Relaxed structures: Pnma YCuS2(100) on C2/c SrGeO3(10-1)

4 cells of YCuS2(100) on 1 of SrGeO3(10-1), with [011] along [010]; the film is strained by +3.8% and −4.3% in the plane and +0.1% along its normal. The learned potential PET-MAD placed the film on the substrate, for up to three pairs of terminations. DFT then relaxed up to 6 Å on each side of the interface, with the rest of the substrate held and the rest of the film rigid, and the same atoms of each slab alone.

The interface (24 Cu, 24 Ge, 72 O, 48 S, 24 Sr and 24 Y atoms), relaxed in r2SCAN+rVV10:
216
Lattice="7.2284 0 0 0 13.4565 0 0 0 53.76" pbc="T T F"
O 2.701 3.587 7.063
O 0.887 10.297 7.065
Sr 1.647 1.735 8.209
Sr 1.971 8.466 8.212
Ge 3.21 4.61 8.303
Ge 0.399 11.334 8.303
O 4.993 4.684 8.591
O 5.847 11.419 8.6
O 2.81 6.244 8.705
O 0.81 12.968 8.693
O 6.716 2.321 8.831
O 4.133 9.049 8.826
Ge 6.03 3.668 9.626
Ge 4.813 10.395 9.629
Sr 5.349 6.991 9.75
Sr 5.494 0.265 9.754
O 2.51 3.733 9.772
O 1.106 10.461 9.77
O 2.961 1.074 10.371
O 0.655 7.802 10.371
O 6.78 4.888 10.58
O 4.06 11.611 10.583
O 5.05 2.774 10.859
O 5.793 9.5 10.861
Ge 3.271 2.663 10.979
Ge 0.344 9.392 10.978
Sr 1.723 5.704 11.244
Sr 1.89 12.432 11.243
O 4.278 6.532 11.817
O 6.565 13.261 11.816
O 2.931 3.456 12.46
O 0.683 10.186 12.458
Sr 5.456 4.34 12.963
Sr 5.387 11.068 12.963
Ge 6.877 0.681 13.258
Ge 3.966 7.41 13.258
O 1.442 0.591 13.409
O 2.172 7.319 13.409
O 0.438 5.17 13.6
O 3.176 11.898 13.6
O 6.527 2.285 13.751
O 4.316 9.014 13.751
Sr 1.807 3.048 14.562
Ge 1.121 6.412 14.562
O 4.713 6.412 14.562
Sr 1.807 9.776 14.562
Ge 2.493 13.14 14.562
O 6.129 13.14 14.562
O 4.316 3.811 15.374
O 6.527 10.539 15.374
O 3.176 0.926 15.524
O 0.438 7.654 15.524
O 2.172 5.506 15.715
O 1.442 12.234 15.715
Ge 3.966 5.415 15.867
Ge 6.877 12.143 15.867
Sr 5.387 1.756 16.162
Sr 5.456 8.484 16.162
O 0.677 2.599 16.7
O 2.937 9.327 16.7
O 4.291 6.315 17.298
O 6.552 13.043 17.298
Sr 1.841 0.43 17.836
Sr 1.773 7.158 17.836
Ge 0.352 3.499 18.131
Ge 3.263 10.227 18.131
O 5.786 3.408 18.283
O 5.057 10.136 18.283
O 4.052 1.26 18.473
O 6.79 7.988 18.473
O 0.702 5.103 18.624
O 2.913 11.831 18.624
O 1.099 2.502 19.435
Ge 4.736 2.502 19.435
Sr 5.421 5.866 19.435
O 2.515 9.23 19.435
Ge 6.107 9.23 19.435
Sr 5.421 12.594 19.435
O 2.913 6.628 20.247
O 0.702 13.357 20.247
O 4.052 3.744 20.398
O 6.79 10.472 20.398
O 5.786 1.595 20.588
O 5.057 8.323 20.588
Ge 0.352 1.504 20.74
Ge 3.263 8.233 20.74
Sr 1.841 4.574 21.035
Sr 1.773 11.302 21.035
O 6.365 5.441 21.63
O 4.496 12.115 21.628
O 0.691 2.392 22.173
O 2.923 9.124 22.177
Sr 5.514 9.989 22.621
Sr 5.375 3.249 22.727
O 1.283 6.205 23.09
Ge 6.721 6.308 23.069
O 2.311 12.803 23.071
Ge 4.08 12.908 23.093
O 3.184 4.148 23.248
O 0.429 10.816 23.32
O 4.385 1.079 23.592
O 6.409 7.911 23.639
Sr 1.863 1.972 24.238
Ge 2.491 5.415 24.19
Sr 1.574 8.645 24.227
Ge 1.25 11.982 24.288
O 6.047 5.281 24.372
O 4.769 11.794 24.375
O 3.259 6.836 24.744
O 0.629 13.387 25.009
O 6.703 2.771 25.181
O 2.313 10.83 25.186
O 1.522 4.421 25.306
Ge 6.997 4.405 25.631
Sr 5.73 0.646 25.698
Ge 3.886 11.251 25.885
Sr 5.067 7.224 26.135
O 4.665 9.85 26.566
O 3.663 12.739 26.725
O 6.665 5.432 26.985
S 0.769 8.774 27.432
S 4.59 2.282 27.815
S 2.943 5.603 27.814
S 6.568 12.421 27.919
Y 5.899 10.002 28.512
Y 0.557 6.412 28.617
Y 4.135 13.268 28.769
Y 2.506 3.285 28.944
Cu 1.594 9.316 29.583
Cu 5.334 2.699 29.937
Cu 3.522 6.093 29.943
S 5.467 7.439 29.851
S 3.583 10.74 29.885
S 1.867 0.731 29.954
S 0.075 4.012 29.968
Cu 7.11 12.819 30.065
S 0.084 10.636 30.934
S 1.853 7.351 30.972
S 5.499 0.621 31.119
Cu 0.251 1.913 31.118
S 3.766 4.003 31.145
Cu 5.723 5.363 31.065
Cu 3.813 8.688 31.077
Cu 2.051 12.012 31.107
Y 6.829 8.237 32.229
Y 5.029 11.569 32.245
Y 3.211 1.48 32.311
Y 1.405 4.879 32.295
S 0.921 2.426 33.211
S 6.342 5.79 33.211
S 4.535 9.154 33.211
S 2.728 12.518 33.211
S 4.536 2.425 34.43
S 2.729 5.789 34.43
S 0.922 9.153 34.43
S 6.343 12.518 34.43
Y 6.831 1.504 35.372
Y 5.024 4.868 35.372
Y 3.217 8.232 35.372
Y 1.41 11.596 35.372
Cu 3.811 1.901 36.529
Cu 2.004 5.266 36.529
Cu 0.197 8.63 36.529
Cu 5.618 11.994 36.529
S 1.837 0.58 36.665
S 0.03 3.944 36.665
S 5.451 7.308 36.665
S 3.644 10.672 36.665
S 5.435 0.67 37.685
S 3.628 4.034 37.685
S 1.821 7.398 37.685
S 0.013 10.762 37.685
Cu 1.654 2.706 37.819
Cu 7.076 6.07 37.819
Cu 5.269 9.434 37.819
Cu 3.462 12.798 37.819
Y 5.863 3.114 38.975
Y 4.056 6.478 38.975
Y 2.249 9.842 38.975
Y 0.442 13.206 38.975
S 0.928 2.193 39.921
S 6.35 5.557 39.921
S 4.543 8.921 39.921
S 2.736 12.285 39.921
S 4.543 2.195 41.138
S 2.736 5.559 41.138
S 0.929 8.923 41.138
S 6.351 12.288 41.138
Y 2.254 3.131 42.07
Y 0.447 6.496 42.07
Y 5.868 9.86 42.07
Y 4.061 13.224 42.07
S 1.747 0.653 43.285
Cu 5.225 2.667 43.269
S 7.168 4.017 43.285
Cu 3.418 6.031 43.269
S 5.361 7.381 43.285
Cu 1.611 9.395 43.269
S 3.554 10.745 43.285
Cu 7.032 12.759 43.269
S 5.414 0.566 44.417
S 3.607 3.93 44.417
S 1.8 7.294 44.417
S 7.221 10.658 44.417
Cu 0.153 1.9 44.554
Cu 5.575 5.264 44.554
Cu 3.768 8.629 44.554
Cu 1.96 11.993 44.554
Y 2.994 1.363 45.538
Y 1.187 4.727 45.538
Y 6.608 8.091 45.538
Y 4.801 11.455 45.538
S 0.903 2.412 46.636
S 6.324 5.776 46.636
S 4.517 9.14 46.636
S 2.71 12.504 46.636

The slab of C2/c SrGeO3(10-1) alone (24 Ge, 72 O and 24 Sr atoms), relaxed in r2SCAN+rVV10:
120
Lattice="7.2284 0 0 0 13.4565 0 0 0 33.6" pbc="T T F"
O 2.701 3.587 6.866
O 0.887 10.297 6.868
Sr 1.647 1.735 8.011
Sr 1.971 8.466 8.015
Ge 3.21 4.61 8.106
Ge 0.399 11.334 8.105
O 4.993 4.684 8.394
O 5.847 11.419 8.403
O 2.81 6.244 8.507
O 0.81 12.968 8.496
O 6.716 2.321 8.634
O 4.133 9.049 8.629
Ge 6.03 3.668 9.429
Ge 4.813 10.395 9.431
Sr 5.494 0.265 9.556
O 2.51 3.733 9.575
Sr 5.349 6.991 9.553
O 1.106 10.461 9.572
O 2.961 1.074 10.174
O 0.655 7.802 10.174
O 6.78 4.888 10.383
O 4.06 11.611 10.386
O 5.05 2.774 10.662
O 5.793 9.5 10.663
Ge 3.271 2.663 10.782
Ge 0.344 9.392 10.781
Sr 1.723 5.704 11.047
Sr 1.89 12.432 11.046
O 4.278 6.532 11.619
O 6.565 13.261 11.619
O 2.931 3.456 12.263
O 0.683 10.186 12.261
Sr 5.456 4.34 12.765
Sr 5.387 11.068 12.765
Ge 6.877 0.681 13.06
Ge 3.966 7.41 13.06
O 1.442 0.591 13.212
O 2.172 7.319 13.212
O 0.438 5.17 13.403
O 3.176 11.898 13.403
O 6.527 2.285 13.553
O 4.316 9.014 13.553
Sr 1.807 3.048 14.365
Ge 1.121 6.412 14.365
O 4.713 6.412 14.365
Sr 1.807 9.776 14.365
Ge 2.493 13.14 14.365
O 6.129 13.14 14.365
O 4.316 3.811 15.177
O 6.527 10.539 15.177
O 3.176 0.926 15.327
O 0.438 7.654 15.327
O 2.172 5.506 15.518
O 1.442 12.234 15.518
Ge 3.966 5.415 15.67
Ge 6.877 12.143 15.67
Sr 5.387 1.756 15.965
Sr 5.456 8.484 15.965
O 0.677 2.599 16.503
O 2.937 9.327 16.503
O 4.291 6.315 17.101
O 6.552 13.043 17.101
Sr 1.841 0.43 17.639
Sr 1.773 7.158 17.639
Ge 0.352 3.499 17.934
Ge 3.263 10.227 17.934
O 5.786 3.408 18.085
O 5.057 10.136 18.085
O 4.052 1.26 18.276
O 6.79 7.988 18.276
O 0.702 5.103 18.427
O 2.913 11.831 18.427
O 1.099 2.502 19.238
Ge 4.736 2.502 19.238
Sr 5.421 5.866 19.238
O 2.515 9.23 19.238
Ge 6.107 9.23 19.238
Sr 5.421 12.594 19.238
O 2.913 6.628 20.05
O 0.702 13.357 20.05
O 4.052 3.744 20.201
O 6.79 10.472 20.201
O 5.786 1.595 20.391
O 5.057 8.323 20.391
Ge 0.352 1.504 20.543
Ge 3.263 8.233 20.543
Sr 1.841 4.574 20.838
Sr 1.773 11.302 20.838
O 6.544 5.456 21.34
O 4.298 12.183 21.339
O 0.662 2.395 21.979
O 2.953 9.123 21.979
Sr 5.336 3.214 22.554
Sr 5.508 9.941 22.554
Ge 6.884 6.257 22.819
Ge 3.959 12.984 22.818
O 1.436 6.151 22.936
O 2.179 12.88 22.936
O 3.156 4.028 23.2
O 0.459 10.758 23.197
O 4.272 1.118 23.43
O 6.572 7.847 23.43
O 6.13 5.185 24.029
O 4.713 11.912 24.028
Sr 1.711 1.93 24.051
Sr 1.905 8.659 24.05
Ge 2.422 5.254 24.163
Ge 1.193 11.982 24.162
O 3.122 6.595 24.959
O 0.492 13.322 24.96
O 6.446 2.664 25.07
O 4.4 9.393 25.075
O 1.38 4.256 25.207
O 2.235 10.982 25.203
Ge 6.825 4.299 25.494
Ge 4.018 11.029 25.494
Sr 5.567 0.458 25.603
Sr 5.276 7.185 25.605
O 6.295 5.295 26.748
O 4.541 12.03 26.747

The strained slab of Pnma YCuS2(100) alone (24 Cu, 48 S and 24 Y atoms), relaxed in r2SCAN+rVV10:
96
Lattice="7.2284 0 0 0 13.4565 0 0 0 32" pbc="T T F"
S 4.591 2.235 6.549
S 2.784 5.6 6.549
S 6.398 12.328 6.549
S 0.977 8.964 6.55
Y 2.487 3.278 7.632
Y 0.68 6.642 7.633
Y 6.102 10.007 7.633
Y 4.294 13.37 7.633
Cu 5.344 2.712 8.644
Cu 3.537 6.075 8.644
Cu 1.729 9.44 8.645
Cu 7.151 12.807 8.643
S 1.866 0.71 8.739
S 0.058 4.074 8.739
S 5.479 7.438 8.739
S 3.672 10.803 8.739
S 5.55 0.629 9.888
Cu 0.277 1.995 9.912
S 3.744 3.993 9.888
Cu 5.699 5.36 9.911
S 1.937 7.358 9.888
Cu 3.892 8.725 9.911
S 0.129 10.722 9.888
Cu 2.084 12.088 9.911
Y 3.229 1.508 11.102
Y 1.422 4.872 11.102
Y 6.844 8.236 11.102
Y 5.037 11.6 11.102
S 0.941 2.443 12.041
S 6.363 5.807 12.041
S 4.556 9.171 12.041
S 2.748 12.535 12.041
S 4.556 2.442 13.259
S 2.749 5.806 13.259
S 0.942 9.171 13.259
S 6.363 12.535 13.259
Y 6.852 1.521 14.201
Y 5.045 4.885 14.201
Y 3.237 8.249 14.201
Y 1.43 11.613 14.201
Cu 3.831 1.919 15.358
Cu 2.024 5.283 15.358
Cu 0.217 8.647 15.358
Cu 5.638 12.011 15.358
S 1.857 0.597 15.494
S 0.05 3.961 15.494
S 5.472 7.325 15.494
S 3.664 10.689 15.494
S 5.455 0.687 16.515
S 3.648 4.051 16.515
S 1.841 7.415 16.515
S 0.034 10.78 16.515
Cu 1.675 2.723 16.649
Cu 7.096 6.087 16.649
Cu 5.289 9.451 16.649
Cu 3.482 12.815 16.649
Y 5.883 3.131 17.805
Y 4.076 6.495 17.805
Y 2.269 9.859 17.805
Y 0.462 13.223 17.805
S 0.949 2.21 18.751
S 6.37 5.574 18.751
S 4.563 8.938 18.751
S 2.756 12.302 18.751
S 4.564 2.212 19.968
S 2.757 5.576 19.968
S 0.95 8.941 19.968
S 6.371 12.305 19.968
Y 2.274 3.149 20.9
Y 0.467 6.513 20.9
Y 5.888 9.877 20.9
Y 4.081 13.241 20.9
S 1.767 0.67 22.114
Cu 5.246 2.684 22.098
S 7.189 4.034 22.114
Cu 3.439 6.048 22.098
S 5.381 7.399 22.114
Cu 1.632 9.412 22.098
S 3.574 10.763 22.114
Cu 7.053 12.776 22.098
S 5.435 0.583 23.247
S 3.628 3.947 23.247
S 1.821 7.311 23.247
S 0.013 10.675 23.247
Cu 0.174 1.917 23.383
Cu 5.595 5.282 23.383
Cu 3.788 8.646 23.383
Cu 1.981 12.01 23.383
Y 3.015 1.38 24.368
Y 1.208 4.744 24.368
Y 6.629 8.108 24.368
Y 4.822 11.472 24.368
S 0.923 2.429 25.465
S 6.345 5.793 25.465
S 4.537 9.157 25.465
S 2.73 12.521 25.465
